Relaxed point defects in BaAl2Te4 (Fddd)

Each is one defect in a periodic cell, named by the atoms that it adds and removes. Nearby atoms may have rearranged, and its site needn't be the most stable one. Unless it was free, the lattice is the bulk crystal's, which may come from another functional.

Al in place of one Te atom (Al17Ba8Te31, charge +1), relaxed in r2SCAN+rVV10:
56
Lattice="0 -11.8192 -6.9558 0 11.8192 -6.9558 12.057 0 -6.9558" pbc="T T T"
Al 12.027 -0.182 -19.528
Te 12.043 -2.092 -17.615
Te 8.186 0.09 -17.402
Al 11.934 0.72 -17.19
Al 12.045 -7.19 -16.25
Al 6.135 1.357 -16.289
Ba 9.068 -2.88 -15.618
Al 12.029 1.249 -14.734
Te 2.068 0.055 -14.074
Te 8.024 -5.834 -13.915
Te 12.048 -3.738 -13.865
Te 6.012 -2.152 -13.858
Te 8.062 5.926 -13.944
Te 12.04 -7.79 -13.705
Te 9.993 -0.055 -13.661
Te 6.081 1.9 -13.748
Al 5.991 -4.581 -12.806
Ba 8.982 -8.835 -12.315
Ba 3.057 2.991 -12.306
Al 6.072 6.221 -12.241
Al 12.046 -5.67 -12.117
Al 5.963 -0.201 -12.138
Ba 9.041 3.006 -12.137
Te 6.022 4.129 -10.619
Te 3.917 0.079 -10.452
Te 2.011 5.861 -10.45
Te 6.135 8.177 -10.519
Te 6.065 -8.047 -10.389
Te 10.047 -5.997 -10.423
Te 2.014 -5.883 -10.365
Te 7.944 0.045 -10.43
Te 10.037 5.956 -10.391
Te 5.968 -4.01 -10.269
Ba 9.012 -2.955 -8.754
Al 5.949 0.307 -8.755
Ba 3.088 8.859 -8.764
Al 6.032 -6.106 -8.65
Ba 2.968 -2.887 -8.684
Al 0.009 5.66 -8.748
Al 6.005 4.708 -8.084
Te 9.973 0.083 -7.173
Te 6.015 -1.792 -7.143
Te 0.028 7.763 -7.12
Te 5.968 2.266 -7.047
Te 0.016 3.75 -6.982
Te 3.979 5.947 -6.959
Te 4.036 -5.818 -6.944
Te 2.055 -0.027 -6.781
Al 0.016 -1.351 -5.794
Ba 3.05 2.999 -5.176
Al 6.13 -1.216 -4.612
Al 0.006 7.101 -4.612
Te 4.141 0.05 -3.454
Te 0.015 2.241 -3.471
Te 0.034 -1.916 -3.278
Al 0.011 0.263 -1.81

Al in place of one Te atom (Al17Ba8Te31, charge +3), relaxed in r2SCAN+rVV10:
56
Lattice="0 -11.8192 -6.9558 0 11.8192 -6.9558 12.057 0 -6.9558" pbc="T T T"
Al 11.999 -1.321 -20.01
Te 12.007 -2.006 -17.466
Te 8.075 0.058 -17.417
Al 6.029 1.338 -16.35
Al 12.04 -7.172 -16.205
Ba 8.935 -2.869 -15.583
Al 12.006 1.492 -14.95
Te 1.982 -0.027 -13.968
Te 7.999 -5.856 -13.889
Te 11.987 -3.676 -13.917
Te 5.923 -2.187 -13.876
Te 10.038 0.119 -13.893
Te 8.065 5.964 -13.936
Te 5.99 1.922 -13.801
Te 12.004 -7.774 -13.667
Al 5.948 -4.624 -12.803
Al 11.981 -1.291 -12.828
Al 5.977 -0.191 -12.283
Ba 3.014 3.01 -12.262
Ba 8.965 -8.851 -12.233
Al 12.011 -5.604 -12.16
Al 6.076 6.205 -12.218
Ba 8.998 3.055 -12.127
Te 6.001 4.107 -10.605
Te 7.84 0.061 -10.472
Te 1.996 5.969 -10.5
Te 6.06 8.152 -10.501
Te 6.031 -8.04 -10.394
Te 10.015 -5.902 -10.446
Te 3.924 0.058 -10.397
Te 12.04 2.278 -10.414
Te 10.065 6.02 -10.365
Te 2.075 -5.929 -10.299
Te 5.958 -4.025 -10.278
Te 12.035 -1.83 -10.297
Al 1.333 0.194 -9.665
Al -0.001 5.73 -8.861
Ba 8.951 -2.925 -8.809
Ba 3.057 8.902 -8.813
Al 12.033 0.313 -8.748
Al 6.041 -6.117 -8.643
Ba 3.072 -3.052 -8.575
Al 5.973 0.285 -8.638
Al 5.984 4.706 -8.079
Te 6.01 -1.832 -7.11
Te 9.994 -0.004 -7.072
Te 5.974 2.269 -7.005
Te 0.012 3.895 -7.01
Te 3.938 5.955 -7
Te 0.024 7.86 -6.963
Te 4.048 -5.894 -6.914
Te 2.041 -0.042 -6.927
Ba 3.039 3.034 -5.204
Al 6.04 -1.233 -4.577
Al 0.104 7.142 -4.428
Te 4.01 0.061 -3.519

Al in place of one Te atom (Al17Ba8Te31, charge +5), loosely relaxed in r2SCAN+rVV10:
56
Lattice="0 -11.8192 -6.9558 0 11.8192 -6.9558 12.057 0 -6.9558" pbc="T T T"
Al 11.405 -0.259 -18.687
Te 7.979 -0.018 -17.395
Al 6.173 1.462 -16.187
Ba 8.978 -3.005 -15.681
Al 11.96 1.403 -14.888
Te 9.948 -0.014 -13.935
Te 8.145 -5.89 -13.844
Te 6.125 -2.207 -13.793
Te 8.081 5.81 -13.814
Te 6.138 1.881 -13.645
Al 11.862 -1.512 -13.125
Al 6.139 -4.64 -12.713
Ba 9.024 -8.786 -12.121
Al 6.146 -0.26 -12.139
Ba 9.146 2.98 -12.064
Al 6.064 6.094 -12.145
Ba 3.141 2.972 -12.045
Al 12.049 7.167 -11.576
Te 0.026 1.89 -10.509
Te 6.142 4.021 -10.499
Te 2.028 -5.828 -10.382
Te 0.079 -2.248 -10.389
Te 4.234 0.008 -10.376
Te 10.057 5.929 -10.393
Te 6.008 8.043 -10.416
Te 6.067 -8.021 -10.317
Te 10.075 -5.936 -10.318
Te 8.21 -0.018 -10.262
Te 2.069 5.886 -10.34
Te 6.093 -4.051 -10.192
Al 10.797 0.144 -9.384
Al 0.013 -6.169 -8.761
Ba 3.145 -2.979 -8.7
Al 0.045 5.667 -8.664
Al 6.127 0.274 -8.565
Al 6.053 -6.125 -8.532
Ba 8.96 -3.13 -8.46
Ba 3.127 8.774 -8.541
Al 6.13 4.638 -7.983
Te 5.985 -1.867 -7.051
Te 0.062 7.828 -7.114
Te 4.04 -5.9 -6.862
Te 0.05 -4.002 -6.91
Te 9.963 -0.057 -6.906
Te 6.068 2.212 -6.888
Te 0.079 3.764 -6.867
Te 4.109 5.936 -6.89
Te 0.062 -7.861 -6.787
Te 1.961 -0.035 -6.836
Ba 3.164 3.159 -5.18
Al 0.031 -5.874 -5.017
Al 6.012 -1.405 -4.535
Al 1.548 0.108 -4.163
Te 0.045 -1.979 -3.506
Te 4.038 -0.024 -3.255
Te 0.228 2.105 -3.184

Al in place of one Te atom (Al17Ba8Te31, charge -1), relaxed in r2SCAN+rVV10:
56
Lattice="0 -11.8192 -6.9558 0 11.8192 -6.9558 12.057 0 -6.9558" pbc="T T T"
Al 11.792 0.035 -19.16
Te 11.969 -2.113 -17.521
Te 8.075 -0.008 -17.44
Al 12.052 -7.179 -16.259
Al 6.074 1.287 -16.315
Ba 9.075 -2.931 -15.636
Al 11.949 1.241 -15.105
Te 8.057 -5.905 -13.875
Te 6.024 -2.201 -13.862
Te 1.906 -0.004 -13.871
Te 12.049 3.697 -13.908
Te 8.054 5.887 -13.937
Te 12.032 -3.754 -13.813
Te 9.982 -0.069 -13.772
Te 6.124 1.844 -13.779
Al 6.017 -4.629 -12.814
Al 12.053 -1.303 -12.786
Ba 9.055 -8.951 -12.251
Ba 3.121 3.04 -12.316
Al 6.064 6.203 -12.232
Al 6.005 -0.241 -12.142
Ba 9.106 2.945 -12.149
Al 12.05 7.241 -11.515
Te 6.09 4.099 -10.617
Te 3.974 0.059 -10.479
Al 0.532 1.861 -10.526
Te 6.051 8.145 -10.5
Te 6.042 -8.094 -10.395
Te 10.105 -6.092 -10.374
Te 2.013 -5.9 -10.412
Te 7.989 -0.001 -10.437
Te 10.039 5.923 -10.425
Te 2.061 5.966 -10.428
Te 5.979 -4.05 -10.28
Ba 9.046 -3.014 -8.757
Al 5.978 0.266 -8.767
Al 6.031 -6.144 -8.659
Ba 2.902 -2.878 -8.742
Al 0.089 5.604 -8.69
Ba 3.005 8.918 -8.657
Al 12.038 0.241 -8.643
Al 6.04 4.663 -8.075
Te 5.976 -1.834 -7.154
Te 9.9 0.005 -7.138
Te 0.008 7.741 -7.121
Te 4.043 -5.785 -6.96
Te 5.998 2.226 -7.04
Te 4.004 5.913 -6.98
Te 1.979 -0.005 -6.922
Te 0.012 -7.787 -6.757
Ba 2.982 2.957 -5.241
Al 0.027 -5.702 -5.126
Al 6.013 -1.254 -4.612
Te 4.022 0.032 -3.45
Te 0.029 2.209 -3.397
Te 0.016 -1.865 -3.295

Al in place of one Te atom (Al17Ba8Te31, charge -3), relaxed in r2SCAN+rVV10:
56
Lattice="0 -11.8192 -6.9558 0 11.8192 -6.9558 12.057 0 -6.9558" pbc="T T T"
Al 12.04 -0.303 -19.159
Te 12.04 1.848 -17.595
Te 12.028 -2.191 -17.398
Te 8.07 -0.038 -17.345
Al 6.028 1.232 -16.266
Ba 9.158 -2.97 -15.509
Al 12.05 1.311 -15.049
Te 8.062 5.859 -13.963
Te 12.008 -7.846 -13.913
Te 8.028 -5.944 -13.899
Te 6.015 -2.231 -13.868
Te 10.046 0.099 -13.908
Te 2.019 -0.195 -13.803
Te 12.013 -3.681 -13.748
Te 6.044 1.816 -13.723
Al 5.99 -4.664 -12.821
Al 12.031 -5.746 -12.313
Ba 2.941 2.886 -12.313
Ba 9.072 -8.942 -12.246
Al 6.078 6.128 -12.241
Al 5.98 -0.29 -12.116
Ba 9.233 2.935 -12.025
Te 6.049 4.017 -10.637
Te 10.052 -5.988 -10.484
Te 2.019 -5.819 -10.481
Te 1.994 5.862 -10.538
Te 10 6.035 -10.531
Te 6.069 8.069 -10.494
Te 6.054 -8.155 -10.383
Te 3.974 -0.054 -10.416
Te 7.997 -0.026 -10.438
Te 5.965 -4.083 -10.277
Al 12.032 4.48 -9.608
Ba 9.104 -2.98 -8.796
Al 0.013 5.653 -8.816
Ba 2.964 8.854 -8.823
Al 6.043 -6.189 -8.674
Al 5.992 0.213 -8.744
Al 12.033 0.249 -8.657
Ba 2.841 -2.976 -8.523
Al 6.028 4.604 -8.1
Te 0.026 7.756 -7.185
Te 6.012 -1.889 -7.131
Te 4.05 -5.942 -6.956
Te 2.011 0.11 -6.991
Te 6.036 2.182 -7.032
Te 0.024 3.754 -7.048
Te 3.997 5.89 -7.039
Te 10.005 -0.172 -6.869
Ba 2.954 2.975 -5.184
Al 0.001 0.277 -5.05
Al 6.063 -1.308 -4.578
Al 0.003 7.246 -4.611
Te 4.023 -0.017 -3.512
Te 0.003 -1.839 -3.425
Al 0.223 2.101 -3.316

Al in place of one Te atom (Al17Ba8Te31, charge +2, atomic moments summing to 0.4 μB), relaxed in r2SCAN+rVV10:
56
Lattice="0 -11.8192 -6.9558 0 11.8192 -6.9558 12.057 0 -6.9558" pbc="T T T"
Al 11.963 -0.35 -19.511
Te 12.055 -2.128 -17.543
Te 8.205 0.09 -17.383
Al 10.998 0.401 -17.107
Al 6.14 1.437 -16.248
Ba 9.032 -2.961 -15.56
Al 11.947 1.267 -14.848
Te 8.028 -5.84 -13.885
Te 6.033 -2.139 -13.852
Te 2.022 0.09 -13.95
Te 8.101 5.94 -13.942
Te 9.973 -0.076 -13.676
Te 6.102 1.915 -13.721
Al 5.996 -4.569 -12.8
Ba 8.999 -8.8 -12.345
Ba 3.099 3.033 -12.219
Al 6.107 6.2 -12.246
Al 6.018 -0.203 -12.119
Ba 9.075 3.019 -12.139
Al 11.992 7.061 -11.583
Te 6.067 4.124 -10.603
Te 10.064 -5.967 -10.456
Te 3.982 0.066 -10.453
Te 2.04 5.939 -10.458
Te 6.135 8.146 -10.504
Te 6.087 -8.018 -10.399
Te 1.994 -5.844 -10.398
Te 8.016 0.059 -10.433
Te 10.012 5.922 -10.356
Te 5.999 -3.999 -10.269
Al 0.011 -7.175 -9.276
Ba 9.054 -2.969 -8.81
Al 6.005 0.321 -8.768
Al 0.023 5.692 -8.79
Ba 3.042 -2.892 -8.661
Ba 3.101 8.895 -8.714
Al 6.07 -6.088 -8.643
Al 6.019 4.702 -8.07
Te 6.082 -1.796 -7.165
Te 9.961 0.072 -7.17
Te 0.012 3.736 -7.074
Te 0.027 7.769 -7.12
Te 5.997 2.258 -7.036
Te 3.993 5.959 -6.967
Te 4.067 -5.829 -6.943
Te 0.028 -3.706 -6.929
Te 2.007 0.05 -6.949
Te 0.029 -7.775 -6.732
Al 0.057 -1.32 -5.824
Al 0.021 -5.638 -5.175
Ba 3.056 3.015 -5.212
Al 6.122 -1.305 -4.643
Te 4.22 0.061 -3.467
Te 0.058 2.26 -3.46
Te 0.1 -1.86 -3.295
Al 0.029 0.3 -1.786

Al in place of one Te atom (Al17Ba8Te31, charge +4, atomic moments summing to 0.4 μB), relaxed in r2SCAN+rVV10:
56
Lattice="0 -11.8192 -6.9558 0 11.8192 -6.9558 12.057 0 -6.9558" pbc="T T T"
Al 10.904 -0.297 -18.438
Te 12.034 1.848 -17.495
Te 8.141 -0.04 -17.441
Al 6.25 1.413 -16.127
Ba 9.02 -3.02 -15.664
Al 11.946 1.416 -14.931
Te 9.95 -0.016 -13.94
Te 8.128 -5.868 -13.832
Te 6.101 -2.183 -13.818
Te 8.099 5.823 -13.814
Te 6.167 1.924 -13.602
Al 11.88 -1.505 -13.142
Al 6.118 -4.606 -12.721
Ba 9.032 -8.777 -12.162
Al 6.078 6.107 -12.153
Al 6.147 -0.247 -12.13
Ba 3.118 2.949 -12.039
Ba 9.17 2.983 -12.043
Al 12.04 7.203 -11.556
Te 12.025 -2.021 -10.48
Te 6.135 4.04 -10.498
Te 2.028 -5.817 -10.387
Te 0.097 -2.234 -10.383
Te 4.218 -0.008 -10.369
Te 10.058 5.93 -10.382
Te 6.037 8.071 -10.433
Te 6.124 -8.063 -10.291
Te 10.074 -5.958 -10.306
Te 8.194 -0.03 -10.294
Te 2.068 5.86 -10.329
Te 6.092 -4.053 -10.19
Al 10.825 0.138 -9.376
Al 0.024 -6.157 -8.754
Ba 3.137 -2.981 -8.687
Al 6.139 0.28 -8.589
Al 0.04 5.657 -8.641
Ba 3.107 8.818 -8.614
Al 6.079 -6.139 -8.544
Ba 8.981 -3.11 -8.486
Al 6.114 4.662 -7.983
Te 5.997 -1.855 -7.06
Te 0.068 7.828 -7.11
Te 4.059 -5.916 -6.87
Te 0.063 -4.021 -6.904
Te 9.939 -0.055 -6.94
Te 1.945 -0.018 -6.899
Te 6.064 2.226 -6.908
Te 0.095 3.755 -6.853
Te 4.091 5.956 -6.887
Te 0.069 -7.864 -6.793
Ba 3.184 3.127 -5.145
Al 0.029 -5.891 -5.007
Al 6.072 -1.366 -4.546
Al 1.57 0.04 -4.175
Te 4.139 0.034 -3.268
Te 0.248 2.082 -3.215

Al in place of one Te atom (Al17Ba8Te31, charge -2, atomic moments summing to 0.2 μB), relaxed in r2SCAN+rVV10:
56
Lattice="0 -11.8192 -6.9558 0 11.8192 -6.9558 12.057 0 -6.9558" pbc="T T T"
Al 12.049 -0.316 -19.161
Te 12.034 1.835 -17.604
Te 12.04 -2.221 -17.415
Te 8.065 -0.043 -17.343
Al 12.04 -7.321 -16.529
Al 6.037 1.249 -16.27
Ba 9.164 -2.977 -15.512
Te 8.045 5.892 -13.961
Te 12.021 -7.85 -13.905
Te 8.033 -5.94 -13.893
Te 6.03 -2.223 -13.862
Te 10.069 0.091 -13.901
Te 12.025 -3.68 -13.755
Te 2.047 -0.188 -13.796
Te 6.03 1.82 -13.729
Al 5.995 -4.657 -12.815
Al 12.032 -5.735 -12.305
Ba 2.953 2.895 -12.253
Ba 9.064 -8.939 -12.241
Al 6.058 6.149 -12.238
Al 6.005 -0.284 -12.112
Ba 9.163 2.964 -12.145
Te 6.047 4.037 -10.636
Te 10.051 -5.987 -10.485
Te 2.029 -5.85 -10.475
Te 1.991 5.867 -10.536
Te 10.012 5.981 -10.514
Te 6.087 8.089 -10.488
Te 6.03 -8.141 -10.382
Te 3.995 -0.056 -10.415
Te 8.023 0.011 -10.429
Te 5.956 -4.074 -10.272
Ba 9.099 -2.97 -8.809
Al 0.011 5.653 -8.82
Ba 2.982 8.849 -8.808
Al 6.025 -6.178 -8.669
Al 6.004 0.229 -8.742
Ba 2.854 -2.978 -8.534
Al 0.001 1.321 -8.106
Al 6.033 4.616 -8.097
Te 0.023 7.748 -7.183
Te 6.011 -1.87 -7.129
Te 2.026 0.115 -6.997
Te 6.017 2.193 -7.027
Te 0.018 3.754 -7.049
Te 3.999 5.892 -7.03
Te 4.035 -5.944 -6.95
Te 10.019 -0.163 -6.88
Ba 2.939 2.978 -5.207
Al 0.033 0.203 -5.116
Al 6.054 -1.299 -4.581
Al 0.004 7.209 -4.619
Te 4.02 -0.005 -3.489
Te 0.021 -1.852 -3.43
Al 0.041 2.06 -3.317
Al 0.018 0.184 -1.652

Al in place of one Ba atom (Al17Ba7Te32, charge +1), relaxed in r2SCAN+rVV10:
56
Lattice="0 -11.8192 -6.9558 0 11.8192 -6.9558 12.057 0 -6.9558" pbc="T T T"
Al 11.966 -0.318 -19.183
Te 11.685 1.697 -17.464
Te 8.063 -0.034 -17.369
Al 6.075 1.279 -16.201
Ba 9.126 -2.966 -15.668
Te 11.69 -7.668 -13.857
Te 8.079 -5.875 -13.93
Te 8.043 5.908 -13.94
Te 6.136 -2.157 -13.825
Te 10.095 -0.054 -13.802
Te 5.933 1.898 -13.708
Te 1.987 0.661 -13.629
Al 6.054 -4.608 -12.825
Al 6 6.093 -12.252
Ba 8.789 -8.875 -12.176
Al 1.276 2.923 -12.176
Ba 8.94 2.943 -12.192
Al 11.977 -5.649 -12.147
Al 5.994 -0.175 -12.1
Te 1.995 5.182 -10.745
Te 0.099 -2.311 -10.616
Te 5.961 4.021 -10.642
Te 10.093 5.914 -10.547
Te 6.108 8.074 -10.523
Te 2.106 -5.936 -10.438
Te 10.042 -5.943 -10.423
Te 8.037 0 -10.417
Te 3.979 0.064 -10.438
Te 5.987 -8.116 -10.326
Te 6.06 -4.068 -10.282
Al 0.047 -7.205 -9.514
Al 5.992 0.235 -8.776
Al 0.036 5.459 -8.843
Ba 3.094 -2.961 -8.705
Ba 9.07 -2.965 -8.707
Ba 3.238 8.884 -8.67
Al 5.996 -6.142 -8.623
Al 6.088 4.643 -8.15
Al 0.043 1.246 -7.892
Te 0.198 7.632 -7.295
Te 6.059 -1.838 -7.116
Te 5.989 2.212 -7.078
Te 3.987 -5.964 -6.958
Te 2.107 -0.005 -6.959
Te 10.03 0.004 -6.988
Te 0.011 3.681 -6.971
Te 4.061 5.907 -7.015
Te 0.102 -3.65 -6.8
Al 0.117 -1.226 -5.721
Ba 3.105 2.95 -5.231
Al 0.111 7.081 -4.733
Al 6.04 -1.295 -4.572
Te 0.014 2.185 -3.491
Te 4.05 0.015 -3.427
Te 0.195 -1.771 -3.157
Al 0.027 0.407 -1.618

Al in place of one Ba atom (Al17Ba7Te32, charge +2, atomic moments summing to 0.6 μB), relaxed in r2SCAN+rVV10:
56
Lattice="0 -11.8192 -6.9558 0 11.8192 -6.9558 12.057 0 -6.9558" pbc="T T T"
Al 11.959 -0.312 -19.184
Te 11.668 1.694 -17.459
Te 8.062 -0.05 -17.363
Al 6.086 1.273 -16.204
Ba 9.156 -2.974 -15.659
Te 11.665 -7.649 -13.866
Te 8.045 -5.897 -13.946
Te 12.056 3.688 -13.926
Te 8.023 5.846 -13.948
Te 6.127 -2.164 -13.837
Te 10.101 -0.064 -13.808
Te 5.881 1.873 -13.696
Te 1.975 0.682 -13.63
Al 6.032 -4.624 -12.831
Al 5.991 6.136 -12.276
Ba 8.792 -8.88 -12.17
Al 11.989 -5.64 -12.152
Al 1.233 2.926 -12.19
Ba 8.989 2.908 -12.196
Al 6.05 -0.215 -12.095
Te 2.002 5.162 -10.752
Te 0.124 -2.306 -10.623
Te 6.051 4.051 -10.637
Te 10.086 5.924 -10.564
Te 6.127 8.069 -10.515
Te 2.105 -5.929 -10.422
Te 10.046 -5.943 -10.433
Te 8.07 -0.029 -10.408
Te 4.039 0.208 -10.443
Te 12.054 2.189 -10.441
Te 5.97 -8.121 -10.33
Te 6.056 -4.064 -10.29
Al 0.035 -7.197 -9.517
Al 0.039 5.456 -8.848
Ba 9.093 -2.99 -8.692
Ba 3.1 -2.944 -8.711
Al 6.043 0.238 -8.749
Ba 3.234 8.878 -8.695
Al 5.981 -6.15 -8.636
Al 6.031 4.611 -8.104
Al 0.042 1.256 -7.893
Te 0.192 7.626 -7.299
Te 6.064 -1.854 -7.114
Te 3.978 -5.932 -6.963
Te 2.114 0.005 -6.971
Te 10.02 0.002 -6.986
Te 5.969 2.189 -7.036
Te 4.022 5.905 -7.014
Te 0.125 -3.645 -6.803
Al 0.128 -1.225 -5.722
Ba 3.069 2.954 -5.214
Al 0.119 7.084 -4.736
Al 6.032 -1.291 -4.569
Te 4.049 0.023 -3.426
Te 0.19 -1.759 -3.159
Al 0.014 0.412 -1.613
